Relaxed structures from a DFT study of SiH3Cl adsorbed on Ni/Si-terminated NiSi(111) precovered with 1.9 (Cp) per nm²

They can include metastable forms and reference structures, such as a clean host or a free molecule. Learned potentials proposed many of the starting structures, and made any amorphous part.

A slab (C15ClH18Ni56Si65), relaxed in rev-vdW-DF2 with the first 68 atoms held:
155
Lattice="12.7812 0 0 -2.3901 12.0786 0 0 0 27.5" pbc="T T F"
Si 12.391 1.375 6
Si 5.402 4.395 6
Si 11.195 7.415 6
Si 4.207 10.434 6
Ni 7.761 0.351 6.214
Ni 0.773 3.371 6.214
Ni 6.566 6.391 6.214
Ni -0.422 9.41 6.214
Si 2.795 2.331 6.349
Si 8.588 5.351 6.349
Si 1.6 8.37 6.349
Si 7.393 11.39 6.349
Si 8.068 2.721 6.425
Si 1.08 5.741 6.425
Si 6.873 8.76 6.425
Si -0.115 11.78 6.425
Ni 10.09 1.681 6.56
Ni 3.102 4.701 6.56
Ni 8.895 7.721 6.56
Ni 1.907 10.74 6.56
Si 5.46 0.657 6.774
Si 11.253 3.677 6.774
Si 4.265 6.697 6.774
Si 10.058 9.716 6.774
Ni 4.741 2.824 7.511
Ni 10.534 5.844 7.511
Ni 3.546 8.863 7.511
Ni 9.339 11.883 7.511
Ni 1.213 1.257 7.78
Ni 7.007 4.277 7.78
Ni 0.018 7.296 7.78
Ni 5.811 10.316 7.78
Si 7.483 0.404 8.517
Si 0.494 3.424 8.517
Si 6.288 6.443 8.517
Si -0.701 9.463 8.517
Ni 8.646 2.4 8.731
Ni 1.658 5.42 8.731
Ni 7.451 8.439 8.731
Ni 0.463 11.459 8.731
Si 10.668 1.36 8.866
Si 3.16 1.75 8.942
Si 3.68 4.379 8.866
Si 8.953 4.77 8.942
Si 9.473 7.399 8.866
Si 1.965 7.789 8.942
Si 2.485 10.419 8.866
Si 7.758 10.809 8.942
Ni 5.182 0.71 9.077
Ni 10.975 3.73 9.077
Ni 3.987 6.749 9.077
Ni 9.78 9.769 9.077
Si 6.345 2.706 9.291
Si -0.643 5.725 9.291
Si 5.15 8.745 9.291
Si -1.838 11.765 9.291
Ni -0.167 1.853 10.028
Ni 5.627 4.873 10.028
Ni -1.362 7.892 10.028
Ni 4.432 10.912 10.028
Ni 9.087 0.286 10.296
Ni 2.099 3.305 10.296
Ni 7.892 6.325 10.296
Ni 0.903 9.345 10.296
Si 8.368 2.453 11.033
Si 1.38 5.472 11.033
Si 7.173 8.492 11.033
Si 0.185 11.512 11.033
Ni 3.731 1.452 11.247
Ni 9.532 4.444 11.231
Ni 2.531 7.489 11.269
Ni 8.346 10.515 11.256
Si 5.755 0.405 11.396
Si 11.049 0.759 11.436
Si 11.534 3.387 11.395
Si 4.569 6.418 11.398
Si 10.333 9.429 11.39
Si 2.844 9.864 11.415
Si 4.06 3.791 11.486
Si 9.844 6.784 11.453
Ni 6.09 2.745 11.603
Ni -0.905 5.73 11.562
Ni 4.862 8.777 11.565
Ni -2.098 11.78 11.569
Si 1.465 1.72 11.823
Si 7.245 4.761 11.772
Si 0.241 7.762 11.821
Si 6.076 10.757 11.756
Ni 6.502 6.929 12.539
Ni 7.657 0.862 12.604
Ni 0.664 3.903 12.61
Ni -0.549 9.95 12.616
Ni 9.916 2.27 12.803
Ni 2.974 5.407 12.797
Ni 8.739 8.312 12.816
Ni 1.765 11.449 12.784
Ni 11.589 0.339 13.644
Si 3.456 1.431 13.644
Si 9.207 4.327 13.631
Si 2.188 7.435 13.643
Ni 3.312 9.474 13.615
Ni 4.639 3.478 13.719
Ni 10.432 6.377 13.662
Si 8.016 10.384 13.66
Si 11.816 2.697 13.931
Si 5.227 8.342 13.945
Si 10.617 8.757 13.932
Ni 5.675 10.583 13.909
Ni 1.119 1.714 14.047
Si 6.852 2.55 14.032
Ni 6.882 4.768 13.951
Si -0.179 5.515 14.049
Si 4.909 5.862 14.033
Si 3.685 11.75 14.005
Ni -0.098 7.754 14.07
Si -1.408 11.561 14.059
Si 9.331 0.544 14.229
Si 2.404 3.729 14.193
Si 8.208 6.566 14.217
Si 1.151 9.805 14.199
C 7.155 1.644 15.726
C 12.013 3.356 15.742
C 6.189 0.431 15.803
C 0.177 4.593 15.75
C 10.804 9.382 15.75
C -1.056 10.635 15.768
C 1.622 4.022 15.919
C 0.398 10.083 15.933
C 8.571 1.027 15.958
H 5.194 0.687 16.198
C 0.097 2.208 16.19
C -1.095 8.241 16.189
C 1.416 2.571 16.279
H 11.073 3.495 16.297
C 0.218 8.627 16.285
H 9.858 9.49 16.3
H 12.473 1.237 16.475
H 9.25 1.713 16.491
H 6.935 2.367 16.533
H 11.289 7.269 16.485
H 2.251 4.589 16.621
H -0.06 5.267 16.592
H 1.018 10.656 16.637
H -1.303 11.304 16.612
C 4.571 11.496 16.598
H 2.216 1.935 16.663
H 1.029 8.003 16.664
C 5.877 11.827 16.688
H 4.131 10.568 16.97
H 6.649 11.211 17.155
Cl 3.699 0.353 18.901
H 6.056 2.052 18.971
Si 5.369 1.104 19.886
H 3.862 12.041 20.237
H 4.893 1.799 21.11
